Relaxed structures: I41/a CaZnF4(001) on Fm-3m MnSe(100)

2 cells of CaZnF4(001) on 2 of MnSe(100), with [1-10] along [01-1]; the film is strained by +3.1% and +3.0% in the plane and −2.1% along its normal. The learned potential PET-MAD placed the film on the substrate, for up to three pairs of terminations. DFT then relaxed up to 6 Å on each side of the interface, with the rest of the substrate held and the rest of the film rigid, and the same atoms of each slab alone.

The interface (14 Ca, 56 F, 36 Mn, 36 Se and 14 Zn atoms), relaxed in r2SCAN+rVV10:
156
Lattice="0 7.63 0 -7.6391 0 0 0 0 56" pbc="T T F"
Se -5.731 1.881 7.235
Se -1.911 1.881 7.235
Se -5.731 5.695 7.236
Se -1.912 5.695 7.236
Mn -3.822 3.79 7.458
Mn -0.002 3.79 7.458
Mn -3.822 7.606 7.459
Mn -0.003 7.606 7.459
Mn -5.729 1.881 9.986
Mn -1.909 1.881 9.986
Mn -5.729 5.696 9.987
Mn -1.909 5.696 9.987
Se -3.82 3.786 10.095
Se 0 3.786 10.095
Se -3.82 7.6 10.096
Se 0 7.6 10.096
Se -5.729 1.88 12.802
Se -1.91 1.88 12.802
Mn -3.82 3.788 12.802
Mn 0 3.788 12.802
Se -5.729 5.695 12.802
Se -1.91 5.695 12.802
Mn -3.82 7.603 12.802
Mn 0 7.603 12.802
Mn -5.729 1.885 15.501
Mn -1.91 1.885 15.501
Se -3.82 3.792 15.501
Se 0 3.792 15.501
Mn -5.729 5.7 15.501
Mn -1.91 5.7 15.501
Se -3.82 7.607 15.501
Se 0 7.607 15.501
Se -5.729 1.889 18.201
Se -1.91 1.889 18.201
Mn -3.82 3.797 18.201
Mn 0 3.797 18.201
Se -5.729 5.704 18.201
Se -1.91 5.704 18.201
Mn -3.82 7.612 18.201
Mn 0 7.612 18.201
Mn -5.729 1.894 20.9
Mn -1.91 1.894 20.9
Se -3.82 3.801 20.9
Se 0 3.801 20.9
Mn -5.729 5.709 20.9
Mn -1.91 5.709 20.9
Se -3.82 7.616 20.9
Se 0 7.616 20.9
Se -5.729 1.898 23.599
Se -1.91 1.898 23.599
Mn -3.82 3.806 23.599
Mn 0 3.806 23.599
Se -5.729 5.713 23.599
Se -1.91 5.713 23.599
Mn -3.82 7.621 23.599
Mn 0 7.621 23.599
Se -7.634 3.788 26.278
Se -3.826 3.79 26.286
Se -3.815 7.603 26.278
Se -0.007 7.605 26.287
Mn -5.733 1.865 26.35
Mn -1.917 1.876 26.354
Mn -5.736 5.691 26.353
Mn -1.913 5.68 26.35
Mn -3.805 0.046 28.893
Mn -0.013 0.032 28.919
Mn -3.833 3.847 28.919
Mn -7.625 3.861 28.893
Se -5.703 1.914 29.028
Se -1.884 5.729 29.028
Se -1.864 1.955 29.119
Se -5.684 5.77 29.119
F -3.532 0.102 30.978
F -3.711 3.735 31.037
F -7.352 3.917 30.978
F -7.531 7.55 31.037
Zn -3.085 1.929 31.6
Zn -6.904 5.744 31.599
Ca -6.891 1.926 31.938
Ca -3.071 5.741 31.938
F -1.471 2.254 32.642
F -5.29 6.069 32.642
F -4.735 1.704 32.725
F -0.915 5.519 32.724
F -7.107 0.439 33.642
F -6.641 3.529 33.568
F -3.287 4.254 33.642
F -2.821 7.344 33.568
Ca -4.961 0.037 34.462
Zn -1.149 0.009 34.505
Zn -4.969 3.824 34.505
Ca -1.142 3.852 34.462
F -1.469 1.704 35.402
F -4.636 2.162 35.437
F -5.289 5.519 35.402
F -0.817 5.977 35.438
F -6.538 0.264 36.204
F -7.172 3.588 36.205
F -2.718 4.079 36.204
F -3.352 7.403 36.205
Zn -6.854 1.927 37.165
Ca -3.033 1.926 37.16
Ca -6.853 5.741 37.16
Zn -3.034 5.742 37.165
F -0.883 1.609 38.115
F -5.188 2.24 38.118
F -4.702 5.424 38.115
F -1.368 6.055 38.118
F -3.278 0.332 38.876
F -2.791 3.515 38.881
F -7.098 4.147 38.876
F -6.61 7.33 38.881
Zn -4.943 0.019 39.833
Ca -1.124 0.018 39.834
Ca -4.944 3.833 39.834
Zn -1.123 3.834 39.833
F -5.263 1.682 40.789
F -0.806 2.171 40.789
F -1.444 5.497 40.789
F -4.626 5.986 40.789
F -2.718 0.264 41.551
F -3.352 3.588 41.552
F -6.538 4.079 41.551
F -7.172 7.403 41.552
Ca -6.853 1.926 42.507
Zn -3.034 1.927 42.512
Zn -6.854 5.742 42.512
Ca -3.033 5.741 42.507
F -4.702 1.609 43.463
F -1.368 2.24 43.465
F -0.883 5.424 43.463
F -5.188 6.055 43.465
F -7.077 0.356 44.26
F -6.63 3.492 44.266
F -3.258 4.171 44.26
F -2.81 7.307 44.266
Ca -4.946 0.02 45.225
Zn -1.124 0.024 45.166
Zn -4.944 3.839 45.166
Ca -1.126 3.835 45.225
F -1.504 1.689 46.067
F -4.572 2.17 46.067
F -5.324 5.504 46.067
F -0.752 5.985 46.067
F -6.546 0.25 47.029
F -7.175 3.61 47.033
F -2.727 4.065 47.029
F -3.355 7.424 47.033
Ca -3.042 1.929 47.802
Ca -6.861 5.744 47.802
Zn -6.862 1.928 48.015
Zn -3.042 5.743 48.015
F -0.969 1.793 48.754
F -5.116 2.07 48.753
F -4.789 5.608 48.754
F -1.296 5.885 48.753

The strained slab of I41/a CaZnF4(001) alone (14 Ca, 56 F and 14 Zn atoms), relaxed in r2SCAN+rVV10:
84
Lattice="0 7.63 0 -7.6391 0 0 0 0 32" pbc="T T F"
F -2.902 0.178 7.079
F -3.171 3.664 7.081
F -6.722 3.991 7.081
F -6.993 7.476 7.08
Zn -3.037 1.92 7.828
Zn -6.856 5.733 7.828
Ca -6.857 1.917 8.032
Ca -3.037 5.735 8.033
F -4.721 1.61 8.804
F -1.353 2.227 8.806
F -0.901 5.424 8.804
F -5.172 6.039 8.807
F -7.096 0.382 9.767
F -6.619 3.453 9.766
F -3.276 4.196 9.766
F -2.799 7.265 9.771
Ca -4.947 0.012 10.612
Ca -1.127 3.827 10.611
Zn -1.127 0.012 10.665
Zn -4.947 3.826 10.663
F -1.471 1.694 11.569
F -4.604 2.144 11.571
F -5.292 5.508 11.568
F -0.784 5.959 11.571
F -6.539 0.257 12.371
F -7.173 3.582 12.371
F -2.72 4.072 12.371
F -3.354 7.397 12.371
Zn -6.855 1.92 13.332
Ca -3.035 1.919 13.327
Ca -6.854 5.734 13.327
Zn -3.036 5.735 13.332
F -0.884 1.602 14.282
F -5.189 2.234 14.285
F -4.704 5.417 14.282
F -1.37 6.049 14.285
F -3.279 0.325 15.043
F -2.792 3.509 15.048
F -7.099 4.14 15.043
F -6.612 7.324 15.048
Zn -4.944 0.012 15.999
Ca -1.126 0.011 16.001
Ca -4.945 3.826 16.001
Zn -1.125 3.827 15.999
F -5.265 1.675 16.956
F -0.808 2.164 16.956
F -1.445 5.49 16.956
F -4.627 5.979 16.956
F -2.72 0.257 17.718
F -3.354 3.582 17.719
F -6.539 4.072 17.718
F -7.173 7.397 17.719
Ca -6.854 1.919 18.674
Zn -3.036 1.92 18.679
Zn -6.855 5.735 18.679
Ca -3.035 5.734 18.674
F -4.704 1.602 19.629
F -1.37 2.234 19.632
F -0.884 5.417 19.629
F -5.189 6.049 19.632
F -7.079 0.349 20.427
F -6.631 3.486 20.433
F -3.259 4.164 20.427
F -2.812 7.301 20.433
Zn -1.126 0.017 21.332
Zn -4.945 3.832 21.332
Ca -4.947 0.013 21.392
Ca -1.128 3.829 21.392
F -1.505 1.683 22.234
F -4.573 2.164 22.234
F -5.325 5.497 22.234
F -0.753 5.979 22.234
F -6.548 0.244 23.196
F -7.176 3.603 23.2
F -2.728 4.059 23.196
F -3.356 7.418 23.2
Ca -3.043 1.922 23.969
Ca -6.863 5.737 23.969
Zn -6.863 1.922 24.182
Zn -3.044 5.736 24.182
F -0.97 1.786 24.921
F -5.117 2.063 24.92
F -4.79 5.601 24.921
F -1.298 5.878 24.92
